Relaxed structures from a DFT study of interstitial N at the perfect 60° dislocation in Si (Fd-3m)

They can include metastable forms and reference structures, such as a clean host or a free molecule. Learned potentials proposed many of the starting structures, and made any amorphous part.

The defect in the dipole's cell (NSi576, charge -1), relaxed in r2SCAN:
577
Lattice="18.2425 -18.9558 -1.0481 21.6862 18.9558 0.6063 0 0 15.3992" pbc="T T T"
Si 23.803 -0.395 -0.193
Si 25.924 0.483 -0.218
Si 17.622 -2.76 -0.059
Si 19.83 -16.198 0.011
Si 22.113 -15.397 0.024
Si 15.474 -3.6 0.009
Si 22.118 -3.543 -0.033
Si 24.329 -2.721 -0.03
Si 15.49 -15.429 0.067
Si 15.642 -13.08 0.134
Si 22.278 -13.027 0.073
Si 24.549 -12.258 0.114
Si 17.847 -12.246 0.089
Si 17.894 -9.887 0.107
Si 24.598 -9.861 0.112
Si 20.104 -9.076 0.084
Si 13.498 -6.844 0.146
Si 20.055 -6.713 0.053
Si 26.849 -6.629 0.132
Si 15.638 -5.954 0.089
Si 22.266 -5.908 0.053
Si 29.123 -3.287 0.139
Si 11.298 -3.19 0.142
Si 13.536 -9.162 0.175
Si 26.85 -9.053 0.171
Si 29.096 -5.746 0.223
Si 11.338 -9.901 0.339
Si 10.891 -0.941 0.33
Si 31.56 -2.627 0.38
Si 9.127 -6.158 0.477
Si 32.365 -0.359 0.548
Si 38.812 -0.422 0.516
Si 6.914 -6.806 0.596
Si 9.144 -3.87 0.585
Si 34.593 0.39 0.561
Si 34.959 2.736 0.728
Si 4.995 -2.752 0.754
Si 30.802 3.803 0.9
Si 33.022 6.748 0.878
Si 5.441 -0.414 0.969
Si 7.713 0.309 1.038
Si 1.159 0.413 0.975
Si 30.809 6.092 0.995
Si 8.399 2.623 1.135
Si 28.599 9.84 1.128
Si 29.125 0.742 1.232
Si 28.679 3.008 1.252
Si 10.835 3.297 1.343
Si 10.836 5.754 1.299
Si 26.453 6.755 1.289
Si 13.082 9.075 1.321
Si 26.407 9.085 1.28
Si 24.306 13.059 1.343
Si 17.666 5.917 1.429
Si 24.283 5.943 1.38
Si 13.087 6.647 1.361
Si 19.878 6.714 1.422
Si 19.831 9.077 1.397
Si 15.34 9.87 1.377
Si 22.043 9.881 1.368
Si 22.096 12.239 1.392
Si 15.39 12.264 1.38
Si 17.665 13.026 1.416
Si 24.463 15.412 1.416
Si 15.609 2.729 1.493
Si 22.287 2.752 1.528
Si 17.816 3.551 1.508
Si 24.429 3.598 1.462
Si 17.841 15.394 1.468
Si 20.125 16.193 1.477
Si 13.965 -0.459 1.676
Si 20.521 -0.409 1.721
Si 27.155 -0.308 1.749
Si 16.1 0.39 1.662
Si 22.693 0.41 1.718
Si 18.766 -15.396 1.949
Si 18.756 -3.564 1.882
Si 25.538 -3.496 1.941
Si 14.372 -2.81 1.928
Si 20.94 -2.755 1.868
Si 16.531 -16.233 1.973
Si 18.934 -13.036 2.004
Si 21.171 -12.233 2
Si 21.221 -9.864 2.01
Si 16.796 -9.099 2.038
Si 23.458 -9.072 2.027
Si 16.739 -6.745 2.014
Si 23.42 -6.692 1.991
Si 18.923 -5.925 1.97
Si 25.653 -5.877 2.032
Si 12.363 -3.916 2.047
Si 27.779 -2.616 1.995
Si 14.579 -12.267 2.069
Si 14.613 -9.931 2.096
Si 27.973 -9.906 2.116
Si 12.433 -6.199 2.123
Si 30.231 -6.619 2.155
Si 10.234 -9.178 2.301
Si 32.523 -5.883 2.261
Si 32.659 -3.499 2.3
Si 31.232 0.669 2.338
Si 10.228 -6.877 2.364
Si 35.006 -2.763 2.361
Si 5.868 -5.978 2.544
Si 8.126 -2.961 2.545
Si 35.566 -0.44 2.476
Si 37.816 0.381 2.476
Si 5.942 -3.65 2.644
Si 33.966 3.604 2.676
Si 10.843 -0.908 2.774
Si 31.765 2.917 2.775
Si 34.06 5.934 2.776
Si 2.201 -0.4 2.901
Si 4.487 0.404 2.938
Si 8.567 -0.676 2.957
Si 4.957 2.745 2.997
Si 29.716 6.804 2.964
Si 29.696 9.109 3.028
Si 7.3 3.471 3.062
Si 7.42 5.865 3.096
Si 27.561 5.985 3.2
Si 9.706 6.612 3.201
Si 11.965 9.91 3.235
Si 25.317 9.906 3.2
Si 25.351 12.238 3.246
Si 12.138 2.628 3.322
Si 27.667 3.647 3.282
Si 14.275 5.885 3.307
Si 16.509 6.698 3.341
Si 23.181 6.735 3.302
Si 16.476 9.078 3.31
Si 23.132 9.086 3.284
Si 18.715 9.865 3.321
Si 18.773 12.233 3.337
Si 21.013 13.035 3.327
Si 25.549 2.79 3.384
Si 14.382 3.501 3.381
Si 21.155 3.562 3.431
Si 20.997 5.921 3.351
Si 21.196 15.394 3.39
Si 23.441 16.218 3.37
Si 12.677 0.306 3.503
Si 18.974 2.752 3.454
Si 17.207 -0.422 3.629
Si 19.368 0.404 3.616
Si 23.893 -0.394 3.671
Si 26.055 0.476 3.663
Si 22.104 -3.551 3.818
Si 17.63 -2.765 3.797
Si 24.319 -2.738 3.837
Si 19.83 -16.196 3.864
Si 15.477 -15.433 3.908
Si 22.11 -15.391 3.875
Si 22.275 -13.024 3.924
Si 17.843 -12.251 3.939
Si 20.101 -9.082 3.934
Si 20.049 -6.717 3.902
Si 15.639 -5.959 3.944
Si 22.261 -5.918 3.903
Si 15.485 -3.603 3.854
Si 11.22 -3.007 3.856
Si 15.634 -13.079 3.976
Si 24.546 -12.258 3.963
Si 17.89 -9.891 3.958
Si 24.593 -9.864 3.962
Si 26.849 -9.063 4.024
Si 26.839 -6.638 3.981
Si 29.092 -5.751 4.046
Si 29.076 -3.3 3.986
Si 13.543 -9.19 4.054
Si 13.513 -6.879 4.05
Si 11.337 -9.915 4.195
Si 31.519 -2.648 4.206
Si 9.136 -6.108 4.317
Si 32.117 -0.324 4.261
Si 6.923 -6.771 4.44
Si 9.136 -3.808 4.41
Si 38.838 -0.433 4.385
Si 34.447 0.401 4.351
Si 5.023 -2.756 4.619
Si 34.938 2.731 4.568
Si 33.015 6.733 4.736
Si 1.158 0.416 4.827
Si 30.803 3.772 4.77
Si 5.545 -0.428 4.859
Si 30.801 6.07 4.857
Si 7.886 0.287 4.975
Si 8.433 2.627 4.996
Si 28.601 9.875 4.975
Si 26.433 6.823 5.09
Si 26.399 9.138 5.103
Si 10.851 3.305 5.202
Si 10.842 5.757 5.155
Si 24.288 5.945 5.215
Si 13.092 6.643 5.218
Si 13.085 9.067 5.178
Si 19.83 9.078 5.245
Si 15.343 9.862 5.232
Si 22.041 9.89 5.212
Si 22.097 12.246 5.24
Si 15.395 12.252 5.237
Si 24.315 13.051 5.198
Si 15.591 2.73 5.339
Si 28.713 2.953 5.273
Si 24.436 3.591 5.291
Si 17.659 5.915 5.278
Si 19.872 6.713 5.269
Si 17.67 13.016 5.27
Si 17.848 15.38 5.324
Si 24.482 15.408 5.276
Si 20.13 16.185 5.33
Si 22.287 2.757 5.362
Si 17.803 3.547 5.353
Si 13.826 -0.505 5.496
Si 15.987 0.379 5.492
Si 22.689 0.413 5.534
Si 20.528 -0.411 5.551
Si 18.756 -3.569 5.737
Si 20.938 -2.757 5.722
Si 27.234 -0.315 5.652
Si 16.516 -16.234 5.818
Si 18.758 -15.402 5.8
Si 23.415 -6.696 5.845
Si 18.928 -5.928 5.824
Si 12.291 -3.747 5.81
Si 25.534 -3.498 5.803
Si 14.374 -2.813 5.766
Si 18.927 -13.041 5.857
Si 14.593 -12.281 5.925
Si 21.167 -12.237 5.853
Si 21.217 -9.868 5.862
Si 16.8 -9.097 5.891
Si 23.456 -9.076 5.88
Si 16.745 -6.742 5.866
Si 12.387 -6.072 5.94
Si 25.65 -5.88 5.887
Si 27.783 -2.63 5.867
Si 14.629 -9.955 5.957
Si 27.973 -9.902 5.971
Si 30.226 -6.596 6.004
Si 10.239 -9.156 6.143
Si 32.521 -5.87 6.103
Si 32.646 -3.484 6.139
Si 10.221 -6.853 6.205
Si 34.997 -2.758 6.199
Si 31.379 0.644 6.248
Si 35.488 -0.424 6.271
Si 37.772 0.383 6.299
Si 5.886 -5.972 6.405
Si 8.188 -2.959 6.421
Si 29.092 0.868 6.391
Si 5.986 -3.64 6.512
Si 34 3.615 6.536
Si 31.811 2.929 6.639
Si 34.072 5.941 6.631
Si 2.192 -0.401 6.734
Si 4.455 0.414 6.75
Si 4.958 2.749 6.839
Si 29.705 6.835 6.807
Si 8.771 -0.733 6.917
Si 7.302 3.485 6.904
Si 7.419 5.874 6.943
Si 29.7 9.135 6.871
Si 27.498 6.158 7.029
Si 27.566 3.876 7.074
Si 9.707 6.618 7.052
Si 23.177 6.755 7.13
Si 23.132 9.1 7.125
Si 11.96 9.923 7.082
Si 25.328 9.896 7.063
Si 25.366 12.234 7.104
Si 12.142 2.597 7.184
Si 25.538 2.806 7.218
Si 14.38 3.49 7.239
Si 14.273 5.877 7.164
Si 20.998 5.923 7.194
Si 16.508 6.692 7.194
Si 16.476 9.071 7.164
Si 18.715 9.859 7.174
Si 18.773 12.225 7.19
Si 21.013 13.027 7.18
Si 21.195 15.385 7.24
Si 23.433 16.216 7.213
Si 18.968 2.753 7.294
Si 21.149 3.563 7.268
Si 17.19 -0.421 7.437
Si 12.743 0.28 7.428
Si 19.356 0.403 7.433
Si 23.802 -0.394 7.496
Si 25.941 0.457 7.467
Si 17.621 -2.761 7.642
Si 19.833 -16.2 7.712
Si 22.115 -15.398 7.725
Si 15.473 -3.601 7.71
Si 22.103 -3.55 7.672
Si 24.312 -2.727 7.694
Si 15.484 -15.436 7.769
Si 15.635 -13.085 7.838
Si 22.278 -13.028 7.775
Si 17.842 -12.25 7.792
Si 24.55 -12.259 7.817
Si 17.89 -9.891 7.81
Si 24.596 -9.862 7.816
Si 20.101 -9.081 7.787
Si 13.499 -6.841 7.847
Si 20.049 -6.717 7.757
Si 26.841 -6.626 7.839
Si 15.639 -5.954 7.791
Si 22.261 -5.916 7.758
Si 11.299 -3.188 7.843
Si 13.538 -9.159 7.876
Si 26.85 -9.054 7.878
Si 29.094 -5.731 7.908
Si 29.086 -3.276 7.864
Si 11.339 -9.892 8.04
Si 10.891 -0.94 8.033
Si 31.544 -2.634 8.063
Si 9.128 -6.154 8.181
Si 38.821 -0.426 8.218
Si 32.232 -0.331 8.171
Si 34.512 0.392 8.23
Si 6.915 -6.801 8.302
Si 9.144 -3.867 8.287
Si 34.951 2.727 8.429
Si 4.998 -2.754 8.456
Si 30.79 3.831 8.596
Si 33.021 6.758 8.579
Si 5.445 -0.415 8.671
Si 7.716 0.31 8.74
Si 1.167 0.409 8.675
Si 30.805 6.115 8.695
Si 29.032 0.912 8.845
Si 8.401 2.624 8.837
Si 28.597 9.846 8.838
Si 28.623 3.161 8.983
Si 10.837 3.299 9.046
Si 10.837 5.757 9.003
Si 26.424 6.808 9.003
Si 13.08 9.084 9.03
Si 26.394 9.124 8.989
Si 24.309 13.053 9.044
Si 24.392 3.642 9.093
Si 17.667 5.917 9.129
Si 24.261 5.977 9.051
Si 13.087 6.652 9.067
Si 19.879 6.714 9.119
Si 19.833 9.076 9.096
Si 15.341 9.869 9.08
Si 22.045 9.88 9.066
Si 22.098 12.237 9.093
Si 15.391 12.262 9.085
Si 17.668 13.022 9.117
Si 24.467 15.407 9.118
Si 15.608 2.727 9.193
Si 22.265 2.761 9.204
Si 17.815 3.551 9.206
Si 17.846 15.389 9.167
Si 20.132 16.189 9.176
Si 13.965 -0.46 9.377
Si 20.483 -0.414 9.398
Si 27.138 -0.261 9.42
Si 16.1 0.389 9.361
Si 22.641 0.414 9.38
Si 18.766 -15.396 9.647
Si 18.755 -3.567 9.585
Si 14.371 -2.812 9.63
Si 20.938 -2.754 9.576
Si 16.531 -16.235 9.671
Si 18.936 -13.035 9.704
Si 21.173 -12.229 9.701
Si 21.225 -9.859 9.712
Si 16.792 -9.102 9.741
Si 23.462 -9.062 9.731
Si 16.737 -6.748 9.717
Si 23.427 -6.68 9.697
Si 18.921 -5.927 9.675
Si 25.66 -5.851 9.743
Si 12.362 -3.918 9.748
Si 25.545 -3.464 9.664
Si 27.783 -2.56 9.731
Si 14.569 -12.272 9.771
Si 14.608 -9.936 9.798
Si 27.973 -9.894 9.826
Si 12.432 -6.201 9.824
Si 30.22 -6.568 9.873
Si 10.231 -9.181 10.004
Si 32.523 -5.864 9.958
Si 32.66 -3.48 9.994
Si 35.006 -2.755 10.05
Si 31.16 0.687 9.99
Si 10.228 -6.879 10.067
Si 35.53 -0.428 10.142
Si 5.867 -5.977 10.25
Si 8.127 -2.959 10.248
Si 37.794 0.383 10.156
Si 5.942 -3.648 10.348
Si 33.952 3.598 10.371
Si 10.845 -0.907 10.478
Si 31.748 2.905 10.455
Si 34.047 5.925 10.475
Si 2.204 -0.402 10.602
Si 4.489 0.405 10.639
Si 8.569 -0.676 10.66
Si 4.959 2.746 10.698
Si 29.707 6.794 10.675
Si 29.696 9.101 10.736
Si 7.302 3.474 10.764
Si 7.422 5.869 10.8
Si 27.53 6.038 10.911
Si 9.707 6.62 10.905
Si 11.957 9.94 10.939
Si 25.313 9.914 10.919
Si 12.142 2.627 11.024
Si 25.464 2.89 11.018
Si 27.597 3.716 10.994
Si 14.278 5.885 11.009
Si 16.513 6.698 11.043
Si 23.177 6.735 11.001
Si 16.478 9.078 11.013
Si 23.131 9.086 10.986
Si 18.718 9.863 11.023
Si 18.774 12.231 11.039
Si 25.349 12.243 10.957
Si 21.016 13.03 11.029
Si 14.386 3.5 11.083
Si 21.153 3.565 11.126
Si 20.993 5.922 11.051
Si 21.198 15.39 11.092
Si 23.443 16.215 11.071
Si 12.681 0.306 11.205
Si 25.866 0.596 11.201
Si 18.973 2.75 11.151
Si 17.206 -0.426 11.329
Si 23.793 -0.387 11.317
Si 19.366 0.403 11.315
Si 22.128 -3.532 11.526
Si 17.627 -2.77 11.498
Si 19.831 -16.194 11.562
Si 15.477 -15.428 11.603
Si 22.111 -15.387 11.574
Si 22.279 -13.018 11.624
Si 17.847 -12.247 11.638
Si 20.107 -9.074 11.635
Si 20.06 -6.708 11.604
Si 15.629 -5.971 11.645
Si 22.273 -5.9 11.61
Si 15.481 -3.612 11.554
Si 11.221 -3.009 11.557
Si 24.344 -2.696 11.567
Si 15.638 -13.076 11.673
Si 24.55 -12.246 11.665
Si 17.895 -9.886 11.658
Si 24.601 -9.849 11.665
Si 26.852 -9.034 11.73
Si 13.501 -6.9 11.75
Si 26.849 -6.597 11.699
Si 29.113 -3.193 11.734
Si 13.52 -9.217 11.755
Si 29.087 -5.674 11.775
Si 11.31 -9.963 11.893
Si 31.54 -2.615 11.899
Si 32.112 -0.291 11.94
Si 9.136 -6.109 12.018
Si 34.439 0.415 12.027
Si 6.924 -6.774 12.143
Si 9.136 -3.809 12.112
Si 38.823 -0.429 12.07
Si 5.021 -2.754 12.321
Si 34.939 2.737 12.262
Si 32.965 6.67 12.436
Si 1.148 0.419 12.519
Si 30.71 3.617 12.465
Si 5.544 -0.427 12.56
Si 30.746 5.952 12.556
Si 7.885 0.288 12.677
Si 8.434 2.628 12.697
Si 28.6 9.871 12.68
Si 26.428 6.822 12.823
Si 26.398 9.138 12.822
Si 28.589 2.737 12.885
Si 10.853 3.306 12.902
Si 10.844 5.76 12.855
Si 24.28 5.951 12.924
Si 13.092 6.651 12.914
Si 13.083 9.079 12.875
Si 19.831 9.075 12.949
Si 15.341 9.872 12.93
Si 22.044 9.881 12.92
Si 22.098 12.239 12.945
Si 15.39 12.265 12.937
Si 24.313 13.053 12.906
Si 15.598 2.727 13.04
Si 24.42 3.604 13
Si 17.663 5.912 12.981
Si 19.876 6.71 12.975
Si 17.667 13.022 12.967
Si 17.843 15.387 13.019
Si 24.48 15.41 12.981
Si 20.126 16.187 13.026
Si 27.025 0 13.144
Si 22.277 2.763 13.064
Si 17.812 3.544 13.058
Si 13.833 -0.507 13.199
Si 15.996 0.377 13.197
Si 22.686 0.424 13.238
N 28.464 1.007 13.167
Si 20.529 -0.407 13.256
Si 18.761 -3.566 13.436
Si 20.942 -2.752 13.423
Si 16.518 -16.228 13.514
Si 18.76 -15.395 13.496
Si 23.457 -6.649 13.547
Si 18.929 -5.925 13.522
Si 12.29 -3.754 13.51
Si 25.687 -3.347 13.517
Si 14.372 -2.817 13.466
Si 18.935 -13.033 13.554
Si 14.596 -12.277 13.621
Si 21.175 -12.223 13.551
Si 21.233 -9.85 13.561
Si 16.801 -9.095 13.588
Si 23.472 -9.042 13.579
Si 16.747 -6.741 13.565
Si 12.382 -6.081 13.638
Si 25.691 -5.781 13.601
Si 28.016 -2.204 13.613
Si 14.63 -9.954 13.655
Si 27.975 -9.897 13.667
Si 30.222 -6.584 13.709
Si 10.232 -9.174 13.84
Si 32.516 -5.853 13.804
Si 32.649 -3.463 13.841
Si 10.218 -6.867 13.902
Si 34.996 -2.748 13.898
Si 35.488 -0.416 13.957
Si 37.77 0.389 13.989
Si 31.579 0.627 14.027
Si 5.884 -5.97 14.104
Si 8.187 -2.958 14.12
Si 5.985 -3.639 14.211
Si 34.002 3.621 14.229
Si 29.403 0.062 14.343
Si 31.817 2.921 14.345
Si 34.078 5.94 14.328
Si 2.181 -0.396 14.43
Si 4.447 0.417 14.447
Si 4.957 2.751 14.538
Si 29.705 6.798 14.502
Si 8.77 -0.733 14.616
Si 7.301 3.487 14.602
Si 7.42 5.876 14.641
Si 29.697 9.106 14.565
Si 27.524 6.055 14.717
Si 9.707 6.622 14.749
Si 27.597 3.748 14.754
Si 23.137 9.087 14.837
Si 11.96 9.933 14.778
Si 25.329 9.893 14.775
Si 25.366 12.233 14.81
Si 12.144 2.596 14.882
Si 25.514 2.809 14.944
Si 14.382 3.489 14.936
Si 14.274 5.877 14.859
Si 21.002 5.919 14.904
Si 16.509 6.693 14.893
Si 23.186 6.736 14.855
Si 16.475 9.073 14.861
Si 18.714 9.862 14.873
Si 18.77 12.229 14.888
Si 21.01 13.029 14.879
Si 21.188 15.388 14.939
Si 23.426 16.221 14.913
Si 18.979 2.752 15.004
Si 21.162 3.56 14.985
Si 17.204 -0.418 15.145
Si 12.744 0.279 15.127
Si 19.376 0.404 15.15
